Relaxed crystal structures

LiVWO6 (P-1), relaxed in r2SCAN+rVV10:
{"group": "P-1", "cell": {"a": 5.01, "b": 6.665, "c": 7.161, "alpha": 66.15, "beta": 70.54, "gamma": 79.06}, "sites": [["Li", "1a", 0, 0, 0], ["Li", "1f", 0.5, 0, 0.5], ["V", "2i", 0.0473, 0.3496, 0.2301], ["W", "2i", 0.4501, 0.6472, 0.2649], ["O", "2i", 0.0472, 0.8876, 0.7213], ["O", "2i", 0.1686, 0.7203, 0.1508], ["O", "2i", 0.2455, 0.4391, 0.9362], ["O", "2i", 0.2561, 0.5646, 0.5643], ["O", "2i", 0.3147, 0.3045, 0.3381], ["O", "2i", 0.4387, 0.1028, 0.7772]]}

LiV3O8 (P21/m), relaxed in r2SCAN+rVV10:
{"group": "P2_1/m", "cell": {"a": 6.591, "b": 3.539, "c": 11.885, "beta": 108.09}, "sites": [["Li", "2e", 0.495, 0.25, 0.6815], ["V", "2e", 0.8401, 0.25, 0.5385], ["V", "2e", 0.2154, 0.25, 0.0803], ["V", "2e", 0.0753, 0.25, 0.8062], ["O", "2e", 0.0662, 0.25, 0.4578], ["O", "2e", 0.8746, 0.25, 0.9291], ["O", "2e", 0.7945, 0.25, 0.6737], ["O", "2e", 0.4327, 0.25, 0.1883], ["O", "2e", 0.6115, 0.25, 0.4371], ["O", "2e", 0.2859, 0.25, 0.9494], ["O", "2e", 0.2129, 0.25, 0.7167], ["O", "2e", 0.9964, 0.25, 0.1759]]}

CaV2O6 (Cmce), relaxed in r2SCAN+rVV10:
{"group": "Cmce", "cell": {"a": 3.608, "b": 10.114, "c": 14.002}, "sites": [["Ca", "4a", 0, 0, 0], ["V", "8f", 0, 0.2889, 0.1621], ["O", "8f", 0, 0.1337, 0.1335], ["O", "8f", 0, 0.3807, 0.0622], ["O", "8f", 0, 0.3183, 0.3029]]}

MgV2O6 (Cmce), relaxed in r2SCAN+rVV10:
{"group": "Cmce", "cell": {"a": 3.494, "b": 9.562, "c": 13.629}, "sites": [["Mg", "4a", 0, 0, 0], ["V", "8f", 0, 0.284, 0.1553], ["O", "8f", 0, 0.121, 0.12], ["O", "8f", 0, 0.3877, 0.0563], ["O", "8f", 0, 0.312, 0.3039]]}

CaV2O6 (Cmce), relaxed in r2SCAN+rVV10:
{"group": "Cmce", "cell": {"a": 3.618, "b": 9.915, "c": 27.721}, "sites": [["Ca", "8f", 0, 0.909, 0.1234], ["V", "8f", 0, 0.1977, 0.0417], ["V", "8f", 0, 0.6203, 0.2058], ["O", "8f", 0, 0.0373, 0.0538], ["O", "8f", 0, 0.2834, 0.0938], ["O", "8f", 0, 0.2724, 0.975], ["O", "8f", 0, 0.7792, 0.1924], ["O", "8f", 0, 0.5297, 0.1546], ["O", "8f", 0, 0.5896, 0.2768]]}

KV3O8 (P21/m), relaxed in r2SCAN+rVV10:
{"group": "P2_1/m", "cell": {"a": 7.847, "b": 3.567, "c": 12.096, "beta": 103.04}, "sites": [["K", "2e", 0.5096, 0.25, 0.6688], ["V", "2e", 0.876, 0.25, 0.5522], ["V", "2e", 0.1735, 0.25, 0.0747], ["V", "2e", 0.0788, 0.25, 0.8106], ["O", "2e", 0.05, 0.25, 0.4539], ["O", "2e", 0.8988, 0.25, 0.9328], ["O", "2e", 0.8574, 0.25, 0.6894], ["O", "2e", 0.3517, 0.25, 0.17], ["O", "2e", 0.6756, 0.25, 0.4796], ["O", "2e", 0.2402, 0.25, 0.9454], ["O", "2e", 0.2016, 0.25, 0.722], ["O", "2e", 0.9832, 0.25, 0.1712]]}

CaV2O6 (Pbcn), relaxed in r2SCAN+rVV10:
{"group": "Pbcn", "cell": {"a": 14.148, "b": 5.65, "c": 4.997}, "sites": [["Ca", "4c", 0, 0.243, 0.75], ["V", "8d", 0.1659, 0.3112, 0.3052], ["O", "8d", 0.0918, 0.1014, 0.3916], ["O", "8d", 0.1021, 0.4415, 0.0336], ["O", "8d", 0.2543, 0.1657, 0.1303]]}
